Relaxed structures from a DFT study of gaseous MoBr2; name: molybdenum dibromide

They can include metastable forms and fragments. An ion may have rearranged or come apart. Learned potentials proposed many of the starting structures.

The neutral form of MoBr2 (2 Br and 1 Mo atoms, quintet), relaxed in ωB97X-D3(BJ):
3
pbc="F F F"
Mo -0.189 -0.555 0.338
Br 2.121 0.057 0.601
Br -1.931 0.498 -0.939

The cation of MoBr2 (2 Br and 1 Mo atoms, charge +1, quartet), relaxed in ωB97X-D3(BJ):
3
pbc="F F F"
Mo 0.092 0.669 0.114
Br 0.982 -0.769 1.667
Br -1.075 0.1 -1.781

The anion of MoBr2 (2 Br and 1 Mo atoms, charge -1, sextet), relaxed in ωB97X-D3(BJ):
3
pbc="F F F"
Mo -0.001 -0.001 0
Br 1.301 -0.551 2.141
Br -1.3 0.551 -2.142
